Relaxed point defects in Al3AsP2 (Cmc21)

Each is one defect in a periodic cell, named by the atoms that it adds and removes. Nearby atoms may have rearranged, and its site needn't be the most stable one. Unless it was free, the lattice is the bulk crystal's, which may come from another functional.

One P vacancy (Al36As12P23, charge -3), loosely relaxed in r2SCAN:
71
Lattice="-11.7374 0 0 -5.8687 10.1682 0 0 0 -12.8518" pbc="T T T"
Al -7.854 2.274 -12.791
Al -3.859 2.282 -12.818
Al -13.664 5.642 -12.778
Al -15.575 9.049 -12.812
Al -7.867 9.045 -12.797
Al -9.519 5.582 -12.548
As -11.75 2.195 -10.425
P -3.915 2.274 -10.438
P -7.879 2.396 -10.447
P -13.563 5.584 -10.398
As -6.013 5.58 -10.428
As -11.599 8.927 -10.394
P -15.573 9.008 -10.434
P -7.8 9.072 -10.427
Al -8.839 5.121 -9.99
Al -5.847 7.919 -9.759
Al -9.692 1.106 -9.685
Al -5.934 1.199 -9.746
Al -11.385 4.541 -9.662
Al -3.89 4.539 -9.67
Al -2.013 1.099 -9.627
Al -9.51 7.594 -9.572
Al -13.662 7.829 -9.644
P -7.958 4.574 -7.396
P -9.793 1.127 -7.267
As -5.919 1.182 -7.263
P -3.956 4.531 -7.257
As -5.889 7.942 -7.269
P -1.998 1.135 -7.225
As -11.788 4.541 -7.183
P -13.716 7.899 -7.233
P -9.799 7.943 -7.173
Al -5.987 5.58 -6.566
Al -11.754 2.22 -6.478
Al -7.923 2.39 -6.486
Al -11.755 9.021 -6.471
Al -3.899 2.307 -6.429
Al -13.783 5.666 -6.394
Al -9.755 5.692 -6.385
Al -15.615 9.073 -6.432
Al -7.896 9.072 -6.397
P -7.835 2.255 -4.073
As -5.853 5.634 -4.08
As -11.728 2.238 -4.008
P -3.892 2.268 -4.023
P -13.695 5.653 -3.996
P -9.754 5.653 -3.995
P -15.616 9.038 -4.031
As -11.727 9.017 -4.003
P -7.826 9.048 -4.003
Al -5.873 1.186 -3.255
Al -5.855 7.956 -3.263
Al -9.719 1.097 -3.188
Al -1.997 1.101 -3.168
Al -7.841 4.473 -3.221
Al -3.864 4.499 -3.175
Al -11.711 4.575 -3.202
Al -13.73 7.874 -3.164
Al -9.716 7.864 -3.135
P -7.749 4.45 -0.887
P -9.754 1.104 -0.808
As -5.854 1.101 -0.795
P -1.962 1.114 -0.79
P -3.858 4.516 -0.786
P -9.727 7.818 -0.761
P -13.677 7.879 -0.781
As -5.848 7.912 -0.811
As -11.631 4.551 -0.75
Al -11.722 2.208 -0.019
Al -5.851 5.573 -0.003
Al -11.674 8.927 0

One P vacancy (Al36As12P23, charge +1), relaxed in r2SCAN:
71
Lattice="-11.7374 0 0 -5.8687 10.1682 0 0 0 -12.8518" pbc="T T T"
Al -7.88 2.267 -12.839
Al -3.871 2.285 -12.837
Al -13.761 5.688 -12.838
Al -9.737 5.667 -12.849
Al -15.604 9.064 -12.843
Al -7.858 9.072 -12.83
As -11.721 2.232 -10.457
P -7.857 2.271 -10.457
P -3.891 2.267 -10.453
P -13.698 5.678 -10.456
As -5.867 5.655 -10.459
As -11.745 8.999 -10.459
P -15.629 9.05 -10.458
P -7.827 9.039 -10.448
Al -5.852 1.202 -9.672
Al -11.753 4.558 -9.696
Al -5.852 7.978 -9.678
Al -9.732 1.09 -9.602
Al -2.013 1.107 -9.602
Al -7.867 4.5 -9.63
Al -3.856 4.473 -9.597
Al -13.755 7.889 -9.601
Al -9.729 7.91 -9.606
P -9.769 1.117 -7.224
As -5.87 1.146 -7.228
P -1.975 1.122 -7.228
As -11.717 4.545 -7.248
P -7.857 4.52 -7.248
P -3.897 4.51 -7.224
P -13.715 7.902 -7.226
P -9.765 7.879 -7.237
As -5.863 7.926 -7.231
Al -11.735 2.2 -6.481
Al -5.871 5.596 -6.485
Al -11.741 8.976 -6.482
Al -7.877 2.288 -6.405
Al -3.865 2.287 -6.398
Al -13.736 5.681 -6.404
Al -9.727 5.674 -6.373
Al -15.601 9.066 -6.395
Al -7.863 9.062 -6.406
As -11.731 2.251 -4.018
P -7.83 2.274 -4.016
P -3.888 2.264 -4.018
P -13.688 5.65 -4.014
As -5.865 5.627 -4.025
P -9.755 5.654 -3.998
P -15.625 9.045 -4.021
As -11.718 9.014 -4.021
P -7.836 9.042 -4.018
Al -5.861 1.183 -3.274
Al -5.861 7.963 -3.278
Al -9.728 1.102 -3.202
Al -1.999 1.1 -3.197
Al -7.868 4.493 -3.18
Al -3.858 4.488 -3.199
Al -11.721 4.577 -3.247
Al -13.734 7.879 -3.206
Al -9.722 7.873 -3.174
P -9.773 1.115 -0.819
As -5.874 1.144 -0.815
P -1.981 1.121 -0.809
As -11.75 4.524 -0.761
P -7.839 4.507 -0.772
P -3.903 4.507 -0.811
P -13.718 7.9 -0.822
P -9.771 7.9 -0.762
As -5.872 7.927 -0.821
Al -11.74 2.176 -0.056
Al -5.858 5.605 -0.061
Al -11.759 8.984 -0.064

One P vacancy (Al36As12P23, charge -1), relaxed in r2SCAN:
71
Lattice="-11.7374 0 0 -5.8687 10.1682 0 0 0 -12.8518" pbc="T T T"
Al -7.919 2.305 -12.767
Al -3.905 2.266 -12.832
Al -11.751 8.932 -12.84
Al -7.926 8.994 -12.794
Al -15.607 9.067 -12.841
Al -10.053 5.473 -12.552
As -11.739 2.233 -10.488
P -13.681 5.663 -10.494
P -15.521 9.109 -10.457
P -3.893 2.261 -10.447
P -7.858 2.493 -10.388
As -5.802 5.685 -10.441
As -11.553 8.901 -10.386
P -7.759 9.05 -10.42
Al -11.488 4.693 -10.179
Al -5.879 1.199 -9.688
Al -5.756 8.023 -9.707
Al -1.998 1.101 -9.615
Al -9.69 1.179 -9.647
Al -3.822 4.484 -9.621
Al -13.652 7.884 -9.646
Al -7.992 4.958 -9.538
Al -9.395 7.53 -9.518
As -11.632 4.595 -7.481
P -9.739 1.139 -7.249
P -1.957 1.138 -7.23
As -5.866 1.154 -7.224
P -3.868 4.518 -7.235
P -7.807 4.551 -7.179
P -13.686 7.925 -7.249
P -9.729 7.918 -7.17
As -5.837 7.944 -7.233
Al -11.706 2.272 -6.579
Al -5.836 5.615 -6.454
Al -13.658 5.676 -6.506
Al -11.711 8.988 -6.465
Al -7.858 2.316 -6.394
Al -3.854 2.292 -6.407
Al -9.716 5.691 -6.372
Al -15.579 9.085 -6.407
Al -7.841 9.078 -6.372
As -11.746 2.226 -4.095
P -13.717 5.651 -4.094
P -7.835 2.284 -3.993
P -3.906 2.254 -4.015
P -9.798 5.629 -3.996
As -5.895 5.626 -3.99
P -15.626 9.048 -4.021
As -11.713 9.012 -3.991
P -7.853 9.013 -3.979
Al -11.785 4.541 -3.315
Al -9.74 1.111 -3.204
Al -2.01 1.084 -3.204
Al -5.881 1.177 -3.228
Al -3.874 4.488 -3.21
Al -13.733 7.868 -3.212
Al -5.86 7.964 -3.249
Al -7.922 4.497 -3.109
Al -9.746 7.821 -3.097
As -11.923 4.431 -0.903
P -2.048 1.047 -0.817
P -9.797 1.122 -0.818
As -5.927 1.115 -0.763
P -4.003 4.487 -0.823
P -13.731 7.887 -0.826
As -5.89 7.92 -0.796
P -7.995 4.533 -0.699
P -9.829 7.747 -0.682
Al -11.813 2.126 -0.076
Al -5.96 5.586 -0.035
Al -13.845 5.659 -0.012

One P vacancy (Al36As12P23, charge -2, atomic moments summing to 0.3 μB), loosely relaxed in r2SCAN:
71
Lattice="-11.7374 0 0 -5.8687 10.1682 0 0 0 -12.8518" pbc="T T T"
Al -7.916 2.313 -12.771
Al -3.894 2.283 -12.827
Al -13.785 5.656 -12.829
Al -7.916 9.027 -12.804
Al -15.609 9.06 -12.834
Al -9.959 5.583 -12.5
As -11.722 2.217 -10.472
P -13.569 5.611 -10.464
P -15.534 9.039 -10.454
P -3.888 2.267 -10.445
P -7.861 2.421 -10.4
As -5.919 5.625 -10.41
As -11.567 8.916 -10.401
P -7.769 9.062 -10.431
Al -11.237 4.642 -10.064
Al -9.694 1.12 -9.658
Al -5.88 1.19 -9.702
Al -13.638 7.84 -9.657
Al -5.796 7.975 -9.722
Al -1.987 1.106 -9.625
Al -3.821 4.511 -9.645
Al -8.286 4.897 -9.571
Al -9.422 7.506 -9.62
As -11.664 4.581 -7.404
P -9.753 1.128 -7.251
P -13.691 7.912 -7.251
P -1.964 1.138 -7.233
As -5.876 1.157 -7.229
P -7.843 4.545 -7.202
P -3.884 4.525 -7.243
P -9.744 7.909 -7.221
As -5.854 7.937 -7.24
Al -11.715 2.266 -6.553
Al -5.869 5.599 -6.476
Al -13.678 5.667 -6.471
Al -11.71 8.984 -6.488
Al -7.875 2.323 -6.405
Al -3.862 2.3 -6.417
Al -9.731 5.693 -6.368
Al -15.588 9.073 -6.418
Al -7.867 9.071 -6.399
As -11.739 2.234 -4.075
P -13.72 5.658 -4.063
P -7.843 2.286 -4
P -3.907 2.268 -4.017
As -5.895 5.627 -4.002
P -9.796 5.652 -3.991
P -15.631 9.045 -4.024
As -11.728 9.024 -4.013
P -7.849 9.031 -4.001
Al -11.773 4.556 -3.287
Al -5.869 7.963 -3.252
Al -9.739 1.106 -3.194
Al -2.008 1.097 -3.203
Al -5.884 1.186 -3.239
Al -3.877 4.5 -3.188
Al -13.736 7.875 -3.198
Al -7.921 4.505 -3.114
Al -9.747 7.858 -3.123
As -11.838 4.48 -0.87
P -9.792 1.118 -0.812
As -5.916 1.137 -0.775
P -2.027 1.084 -0.819
P -3.973 4.512 -0.799
P -13.723 7.89 -0.814
As -5.891 7.916 -0.798
P -7.974 4.543 -0.716
P -9.809 7.81 -0.737
Al -11.789 2.164 -0.06
Al -5.953 5.583 -0.005
Al -11.739 8.954 -0.003

One As vacancy (Al36As11P24, charge +3), relaxed in r2SCAN:
71
Lattice="-11.7374 0 0 -5.8687 10.1682 0 0 0 -12.8518" pbc="T T T"
P -7.83 2.313 -10.465
P -3.885 2.311 -10.468
P -13.742 5.658 -10.466
P -9.716 5.663 -10.466
P -15.66 9.038 -10.468
As -11.733 9.03 -10.451
P -7.81 9.03 -10.467
As -5.86 5.638 -10.438
Al -5.862 1.2 -9.69
Al -7.842 4.513 -9.55
Al -13.745 7.893 -9.607
Al -9.73 7.891 -9.606
Al -5.865 7.945 -9.625
Al -3.883 4.51 -9.548
Al -11.728 5.094 -9.512
Al -2.448 0.848 -9.43
Al -9.295 0.864 -9.43
P -9.757 1.115 -7.179
As -5.88 1.147 -7.241
P -1.996 1.108 -7.179
As -11.741 4.537 -7.192
P -7.839 4.516 -7.199
P -3.905 4.512 -7.198
P -13.72 7.904 -7.233
P -9.78 7.899 -7.231
As -5.875 7.925 -7.204
Al -11.744 2.193 -6.482
Al -11.748 8.984 -6.468
Al -7.846 2.308 -6.365
Al -3.902 2.302 -6.368
Al -5.87 5.597 -6.444
Al -13.77 5.693 -6.372
Al -9.707 5.691 -6.371
Al -15.608 9.032 -6.364
Al -7.88 9.024 -6.364
As -11.732 2.243 -3.986
P -7.813 2.283 -4.003
P -3.906 2.274 -4.006
As -5.855 5.631 -4.005
P -13.707 5.664 -4.005
P -9.747 5.663 -4.006
P -15.63 9.027 -4.002
As -11.731 9.022 -4.023
P -7.836 9.023 -4.003
Al -5.863 1.175 -3.259
Al -11.729 4.621 -3.285
Al -5.864 7.952 -3.257
Al -9.68 1.079 -3.23
Al -2.049 1.071 -3.229
Al -7.855 4.503 -3.184
Al -3.862 4.497 -3.185
Al -13.727 7.886 -3.187
Al -9.743 7.884 -3.184
P -9.731 1.104 -0.828
As -5.876 1.145 -0.804
P -2.024 1.092 -0.826
Al -11.747 2.208 -0.817
P -7.833 4.522 -0.8
P -3.906 4.516 -0.799
As -11.737 4.587 -0.8
P -13.714 7.908 -0.803
P -9.784 7.906 -0.801
As -5.873 7.915 -0.801
Al -11.748 8.988 -0.056
Al -7.861 2.307 -0.011
Al -3.883 2.302 -0.014
Al -5.867 5.593 -0.043
Al -13.767 5.691 -0.009
Al -9.707 5.69 -0.008
Al -7.872 9.04 -0.011
Al -15.613 9.05 -0.013

One As vacancy (Al36As11P24, charge -3), relaxed in r2SCAN:
71
Lattice="-11.7374 0 0 -5.8687 10.1682 0 0 0 -12.8518" pbc="T T T"
Al -7.944 2.301 -12.753
Al -3.867 2.285 -12.796
Al -13.737 5.7 -12.803
Al -9.76 5.699 -12.824
Al -15.653 9.137 -12.76
Al -7.892 9.102 -12.815
Al -11.888 2.334 -12.378
P -9.714 5.659 -10.458
P -7.92 2.227 -10.387
P -3.726 2.195 -10.427
P -13.551 5.547 -10.438
As -5.784 5.585 -10.447
As -11.723 9.023 -10.445
P -7.819 8.999 -10.448
P -15.657 9.161 -10.391
Al -11.421 3.987 -9.993
Al -1.42 1.12 -9.84
Al -5.833 1.216 -9.719
Al -3.753 4.433 -9.664
Al -7.84 4.467 -9.661
Al -5.835 7.946 -9.733
Al -10.308 1.456 -9.562
Al -13.745 7.854 -9.647
Al -9.716 7.867 -9.632
As -11.734 4.477 -7.367
P -1.935 1.126 -7.315
P -3.893 4.497 -7.251
P -9.781 1.121 -7.189
As -5.871 1.154 -7.234
P -7.836 4.501 -7.244
P -13.723 7.892 -7.235
P -9.772 7.893 -7.233
As -5.869 7.918 -7.243
Al -13.698 5.642 -6.456
Al -9.773 5.636 -6.457
Al -5.866 5.584 -6.495
Al -11.747 8.982 -6.5
Al -11.746 2.2 -6.447
Al -7.897 2.275 -6.392
Al -3.82 2.257 -6.443
Al -15.608 9.082 -6.391
Al -7.87 9.102 -6.439
As -11.769 2.266 -3.993
P -7.871 2.266 -3.982
P -3.906 2.272 -4.035
As -5.871 5.634 -4.026
P -13.713 5.68 -4.046
P -9.776 5.659 -4.049
As -11.753 9.035 -4.023
P -15.647 9.083 -3.984
P -7.838 9.066 -4.033
Al -5.876 7.974 -3.257
Al -5.881 1.207 -3.242
Al -7.887 4.499 -3.183
Al -3.858 4.496 -3.192
Al -11.753 4.601 -3.244
Al -13.765 7.894 -3.169
Al -9.737 7.889 -3.207
Al -9.797 1.145 -3.072
Al -2.023 1.117 -3.141
As -5.919 1.179 -0.782
P -1.974 1.163 -0.78
P -7.86 4.525 -0.802
P -3.904 4.521 -0.809
As -11.766 4.557 -0.818
P -13.763 7.948 -0.78
P -9.785 7.926 -0.823
As -5.89 7.94 -0.805
P -9.911 1.212 -0.666
Al -5.875 5.599 -0.049
Al -11.757 9 -0.047

One As vacancy (Al36As11P24, charge +1), relaxed in r2SCAN:
71
Lattice="-11.7374 0 0 -5.8687 10.1682 0 0 0 -12.8518" pbc="T T T"
Al -11.732 2.215 -12.837
Al -7.862 2.305 -12.834
Al -3.879 2.303 -12.838
Al -13.763 5.687 -12.836
Al -9.718 5.69 -12.83
Al -15.613 9.054 -12.839
Al -7.872 9.054 -12.831
P -7.852 2.291 -10.451
P -3.881 2.291 -10.455
P -13.715 5.642 -10.453
As -5.864 5.632 -10.458
As -11.732 9.024 -10.456
P -15.657 9.05 -10.458
P -9.752 5.65 -10.449
P -7.825 9.043 -10.45
Al -5.868 1.173 -9.673
Al -11.731 4.592 -9.707
Al -5.87 7.949 -9.677
Al -9.733 1.104 -9.635
Al -2.047 1.075 -9.61
Al -7.859 4.505 -9.601
Al -3.875 4.504 -9.596
Al -13.725 7.897 -9.598
Al -9.745 7.888 -9.598
P -9.786 1.133 -7.255
As -11.739 4.51 -7.262
As -5.871 1.149 -7.227
P -1.955 1.134 -7.246
P -7.841 4.516 -7.225
P -3.903 4.513 -7.221
P -13.713 7.902 -7.224
P -9.771 7.902 -7.223
As -5.873 7.92 -7.229
Al -5.871 5.593 -6.467
Al -11.741 8.984 -6.472
Al -11.734 2.202 -6.45
Al -7.877 2.293 -6.406
Al -3.862 2.293 -6.401
Al -13.741 5.672 -6.405
Al -9.733 5.673 -6.406
Al -15.611 9.069 -6.407
Al -7.867 9.065 -6.402
As -11.73 2.243 -4.002
P -7.84 2.264 -4.016
P -3.877 2.261 -4.01
As -5.861 5.633 -4.022
P -13.687 5.652 -4.014
P -9.768 5.655 -4.016
As -11.73 9.022 -4.021
P -15.628 9.061 -4.016
P -7.833 9.061 -4.01
Al -5.862 1.186 -3.273
Al -5.863 7.968 -3.276
Al -9.736 1.111 -3.165
Al -1.986 1.109 -3.157
Al -7.869 4.493 -3.202
Al -3.858 4.493 -3.202
Al -11.727 4.564 -3.241
Al -13.738 7.884 -3.2
Al -9.729 7.884 -3.194
P -9.777 1.131 -0.753
As -5.873 1.15 -0.813
As -11.741 4.537 -0.751
P -7.845 4.519 -0.817
P -3.905 4.516 -0.818
P -13.717 7.905 -0.813
P -9.774 7.907 -0.805
As -5.877 7.925 -0.821
P -1.963 1.134 -0.74
Al -5.873 5.596 -0.065
Al -11.745 8.986 -0.06

One As vacancy (Al36As11P24, charge -1), loosely relaxed in r2SCAN:
71
Lattice="-11.7374 0 0 -5.8687 10.1682 0 0 0 -12.8518" pbc="T T T"
Al -7.952 2.291 -12.807
Al -13.746 5.632 -12.765
Al -9.779 5.621 -12.799
Al -15.645 9.087 -12.767
Al -12.044 1.985 -12.492
P -3.88 2.282 -10.494
As -5.743 5.695 -10.46
As -11.729 9.024 -10.45
P -7.838 9.015 -10.492
P -7.769 2.341 -10.438
P -13.525 5.546 -10.389
P -9.666 5.681 -10.425
P -15.653 9.266 -10.391
Al -1.778 1.194 -10.093
Al -5.836 1.184 -9.688
Al -5.824 8.035 -9.717
Al -9.874 1.58 -9.593
Al -11.391 4.229 -9.632
Al -3.767 4.497 -9.637
Al -7.753 4.562 -9.625
Al -13.74 7.891 -9.612
Al -9.726 7.892 -9.607
P -1.873 1.179 -7.472
P -9.754 1.173 -7.214
As -5.851 1.16 -7.231
As -11.709 4.545 -7.194
P -7.812 4.538 -7.223
P -3.874 4.53 -7.242
P -13.713 7.916 -7.218
P -9.757 7.919 -7.223
As -5.845 7.942 -7.248
Al -3.785 2.281 -6.504
Al -5.845 5.61 -6.477
Al -11.734 8.992 -6.48
Al -7.841 9.14 -6.501
Al -11.729 2.218 -6.448
Al -7.861 2.313 -6.383
Al -13.715 5.686 -6.39
Al -9.715 5.687 -6.38
Al -15.595 9.11 -6.4
P -3.906 2.259 -4.087
P -7.852 9.042 -4.084
As -11.78 2.215 -3.995
P -7.879 2.263 -3.984
P -13.682 5.647 -3.985
P -9.79 5.623 -3.983
As -5.86 5.637 -4.022
As -11.753 9.012 -4.017
P -15.633 9.069 -3.992
Al -5.885 1.188 -3.289
Al -5.878 7.98 -3.281
Al -2.056 1.073 -3.209
Al -11.75 4.51 -3.153
Al -7.87 4.495 -3.178
Al -3.858 4.478 -3.206
Al -13.76 7.872 -3.154
Al -9.744 7.866 -3.21
Al -9.797 1.115 -3.088
P -2.132 1.04 -0.857
As -5.973 1.128 -0.831
P -7.859 4.512 -0.797
P -3.918 4.502 -0.822
P -9.843 7.834 -0.824
P -13.765 7.874 -0.76
As -5.897 7.931 -0.824
P -9.928 1.153 -0.667
As -11.79 4.367 -0.651
Al -5.876 5.598 -0.062
Al -11.779 8.966 -0.054
Al -3.966 2.272 -0.014
Al -7.948 8.997 -0.008

One As vacancy (Al36As11P24, charge -2, atomic moments summing to 0.3 μB), loosely relaxed in r2SCAN:
71
Lattice="-11.7374 0 0 -5.8687 10.1682 0 0 0 -12.8518" pbc="T T T"
Al -7.915 2.311 -12.762
Al -3.833 2.3 -12.775
Al -13.748 5.73 -12.826
Al -9.724 5.741 -12.84
Al -15.645 9.139 -12.782
Al -7.862 9.123 -12.803
Al -11.759 2.456 -12.488
As -5.808 5.547 -10.454
P -13.596 5.575 -10.459
P -9.729 5.653 -10.475
P -7.981 2.211 -10.394
P -3.716 2.182 -10.401
As -11.731 9.022 -10.447
P -7.821 8.977 -10.432
P -15.675 9.103 -10.411
Al -11.544 4.109 -10.068
Al -5.861 1.204 -9.702
Al -7.867 4.448 -9.656
Al -3.772 4.424 -9.651
Al -5.85 7.895 -9.72
Al -1.507 1.04 -9.645
Al -10.345 1.281 -9.593
Al -13.744 7.863 -9.639
Al -9.734 7.86 -9.622
As -11.742 4.445 -7.414
P -9.809 1.111 -7.211
As -5.884 1.147 -7.227
P -1.965 1.103 -7.231
P -7.843 4.495 -7.248
P -3.899 4.487 -7.246
P -13.725 7.888 -7.239
P -9.781 7.885 -7.229
As -5.879 7.902 -7.236
Al -13.702 5.633 -6.475
Al -9.781 5.625 -6.477
Al -5.87 5.573 -6.489
Al -11.752 8.977 -6.489
Al -11.754 2.192 -6.434
Al -7.912 2.27 -6.406
Al -3.851 2.26 -6.407
Al -15.619 9.069 -6.397
Al -7.877 9.066 -6.4
P -13.707 5.679 -4.063
P -9.765 5.667 -4.067
As -11.748 2.282 -3.988
P -7.86 2.266 -3.996
P -3.887 2.264 -4.003
As -5.863 5.633 -4.025
As -11.741 9.04 -4.018
P -15.647 9.084 -3.993
P -7.828 9.077 -4.001
Al -11.74 4.62 -3.273
Al -5.87 7.969 -3.253
Al -5.874 1.21 -3.234
Al -7.883 4.499 -3.197
Al -3.85 4.496 -3.195
Al -13.757 7.899 -3.191
Al -9.728 7.893 -3.205
Al -9.777 1.147 -3.098
Al -1.984 1.134 -3.108
As -11.743 4.644 -0.851
As -5.882 1.194 -0.771
P -7.853 4.531 -0.813
P -3.893 4.525 -0.811
As -5.879 7.941 -0.8
P -13.753 7.968 -0.801
P -9.762 7.966 -0.821
P -9.871 1.222 -0.692
P -1.899 1.209 -0.716
Al -5.868 5.597 -0.056
Al -11.75 9.013 -0.051

One As vacancy (Al36As11P24, charge -4, atomic moments summing to 0.3 μB), loosely relaxed in r2SCAN:
71
Lattice="-11.7374 0 0 -5.8687 10.1682 0 0 0 -12.8518" pbc="T T T"
Al -7.933 2.282 -12.762
Al -3.846 2.279 -12.789
Al -13.727 5.683 -12.789
Al -9.777 5.672 -12.797
Al -15.624 9.119 -12.77
Al -7.883 9.117 -12.79
Al -11.798 2.246 -12.26
P -7.917 2.219 -10.399
P -3.769 2.219 -10.425
P -13.599 5.585 -10.426
P -9.797 5.615 -10.432
As -5.839 5.611 -10.44
As -11.719 9.023 -10.438
P -15.638 9.134 -10.405
P -7.812 9.089 -10.424
Al -11.58 3.904 -9.96
Al -1.378 1.294 -9.858
Al -5.84 1.229 -9.731
Al -10.32 1.441 -9.717
Al -7.891 4.461 -9.67
Al -3.796 4.458 -9.672
Al -13.754 7.852 -9.658
Al -9.69 7.856 -9.661
Al -5.849 7.984 -9.742
P -9.789 1.132 -7.259
P -1.943 1.14 -7.31
As -11.744 4.494 -7.335
As -5.872 1.157 -7.236
P -7.849 4.504 -7.245
P -3.898 4.508 -7.248
P -13.723 7.899 -7.238
P -9.763 7.898 -7.245
As -5.873 7.928 -7.246
Al -11.741 2.203 -6.462
Al -5.875 5.589 -6.502
Al -11.739 8.981 -6.511
Al -7.912 2.267 -6.412
Al -3.819 2.263 -6.439
Al -9.783 5.648 -6.445
Al -13.7 5.653 -6.441
Al -15.606 9.107 -6.417
Al -7.874 9.122 -6.439
As -11.744 2.255 -4
P -7.857 2.27 -4.001
P -3.894 2.271 -4.028
As -5.869 5.635 -4.027
P -13.707 5.671 -4.03
P -9.776 5.657 -4.034
As -11.734 9.03 -4.028
P -15.642 9.068 -4.006
P -7.836 9.07 -4.027
Al -5.875 7.976 -3.255
Al -5.873 1.205 -3.247
Al -7.886 4.497 -3.178
Al -3.858 4.494 -3.184
Al -11.746 4.583 -3.211
Al -13.754 7.892 -3.176
Al -9.724 7.883 -3.184
Al -9.766 1.123 -3.092
Al -2.003 1.121 -3.122
As -5.897 1.173 -0.788
P -1.936 1.171 -0.763
As -11.766 4.498 -0.78
P -7.862 4.516 -0.797
P -3.907 4.518 -0.802
P -13.737 7.925 -0.79
P -9.769 7.91 -0.8
As -5.885 7.941 -0.802
P -9.87 1.176 -0.711
Al -5.881 5.599 -0.042
Al -11.744 8.994 -0.04

One Al vacancy (Al35As12P24, charge -3), relaxed in r2SCAN:
71
Lattice="-11.7374 0 0 -5.8687 10.1682 0 0 0 -12.8518" pbc="T T T"
Al -7.88 2.284 -12.818
Al -3.86 2.29 -12.814
Al -13.741 5.676 -12.814
Al -9.745 5.675 -12.81
Al -15.601 9.074 -12.815
Al -7.876 9.076 -12.815
As -11.726 2.245 -10.426
P -7.832 2.266 -10.44
P -3.883 2.273 -10.435
As -5.87 5.636 -10.441
P -13.697 5.655 -10.434
P -9.772 5.654 -10.428
P -15.624 9.05 -10.436
As -11.729 9.025 -10.438
P -7.831 9.058 -10.434
Al -5.858 1.202 -9.657
Al -5.863 7.976 -9.663
Al -7.881 4.487 -9.59
Al -3.86 4.496 -9.589
Al -11.738 4.573 -9.557
Al -13.743 7.875 -9.587
Al -9.718 7.879 -9.583
Al -9.723 1.101 -9.51
Al -1.996 1.11 -9.504
P -9.844 1.154 -7.207
As -5.863 1.175 -7.205
P -1.876 1.191 -7.198
As -11.764 4.343 -7.163
P -7.87 4.503 -7.214
P -3.903 4.513 -7.212
P -13.718 7.89 -7.211
P -9.753 7.891 -7.209
As -5.873 7.949 -7.213
Al -7.953 2.224 -6.455
Al -3.781 2.236 -6.454
Al -13.649 5.637 -6.457
Al -9.856 5.629 -6.46
Al -5.888 5.6 -6.504
Al -11.732 8.986 -6.514
Al -15.58 9.16 -6.45
Al -7.888 9.182 -6.456
As -11.726 2.235 -4.188
P -7.846 2.255 -4.035
P -3.872 2.262 -4.033
P -9.785 5.647 -4.037
As -5.871 5.636 -4.031
P -13.684 5.652 -4.034
As -11.728 9.023 -4.034
P -15.62 9.066 -4.031
P -7.835 9.076 -4.036
Al -5.86 1.205 -3.292
Al -11.737 4.466 -3.287
Al -5.866 7.99 -3.305
Al -9.819 1.155 -3.209
Al -1.904 1.162 -3.209
Al -7.892 4.482 -3.227
Al -3.85 4.49 -3.225
Al -13.747 7.873 -3.214
Al -9.712 7.873 -3.219
P -9.77 1.121 -0.799
P -1.979 1.126 -0.799
As -5.87 1.152 -0.819
As -11.745 4.543 -0.807
P -7.852 4.512 -0.819
P -3.907 4.516 -0.818
P -13.712 7.903 -0.812
P -9.77 7.9 -0.814
As -5.872 7.933 -0.826
Al -5.879 5.597 -0.051
Al -11.74 2.208 -0.017
Al -11.738 8.985 -0.045

One Al vacancy (Al35As12P24, charge -2, atomic moments summing to 0.5 μB), relaxed in r2SCAN:
71
Lattice="-11.7374 0 0 -5.8687 10.1682 0 0 0 -12.8518" pbc="T T T"
Al -7.876 2.293 -12.831
Al -3.86 2.286 -12.82
Al -13.738 5.673 -12.818
Al -9.745 5.677 -12.818
Al -15.606 9.068 -12.828
Al -7.882 9.077 -12.819
As -11.748 2.248 -10.436
P -7.827 2.276 -10.449
P -3.887 2.269 -10.439
As -5.86 5.634 -10.442
P -13.696 5.655 -10.435
P -9.764 5.658 -10.436
P -15.628 9.042 -10.445
As -11.734 9.024 -10.44
P -7.836 9.051 -10.437
Al -5.86 1.197 -9.67
Al -5.869 7.972 -9.675
Al -9.735 1.112 -9.613
Al -7.874 4.497 -9.602
Al -3.854 4.491 -9.594
Al -11.727 4.58 -9.595
Al -13.742 7.875 -9.595
Al -9.727 7.881 -9.589
Al -2.012 1.096 -9.518
P -9.69 1.096 -7.264
As -5.874 1.167 -7.213
P -1.894 1.173 -7.208
As -11.739 4.384 -7.192
P -7.865 4.536 -7.221
P -3.905 4.51 -7.214
P -13.732 7.888 -7.211
P -9.776 7.901 -7.211
As -5.902 7.94 -7.222
Al -5.878 5.602 -6.486
Al -11.75 8.985 -6.494
Al -3.784 2.25 -6.43
Al -7.895 2.313 -6.391
Al -13.675 5.618 -6.424
Al -9.834 5.656 -6.434
Al -15.637 9.087 -6.392
Al -7.91 9.167 -6.437
As -11.718 2.228 -4.214
P -7.848 2.266 -4.004
P -3.871 2.258 -4.024
P -13.682 5.647 -4.021
As -5.863 5.636 -4.022
P -9.785 5.651 -4.025
As -11.736 9.025 -4.025
P -15.632 9.066 -4.004
P -7.842 9.074 -4.028
Al -5.856 1.202 -3.282
Al -11.73 4.457 -3.29
Al -5.878 7.984 -3.289
Al -9.826 1.161 -3.195
Al -1.897 1.16 -3.213
Al -7.887 4.499 -3.212
Al -3.848 4.485 -3.212
Al -13.746 7.871 -3.204
Al -9.72 7.878 -3.211
P -9.769 1.122 -0.793
As -5.871 1.15 -0.815
P -1.978 1.125 -0.807
As -11.743 4.541 -0.813
P -7.847 4.522 -0.814
P -3.903 4.511 -0.812
P -13.713 7.9 -0.809
P -9.773 7.901 -0.813
As -5.881 7.93 -0.819
Al -5.871 5.597 -0.05
Al -11.743 2.207 -0.035
Al -11.74 8.984 -0.048
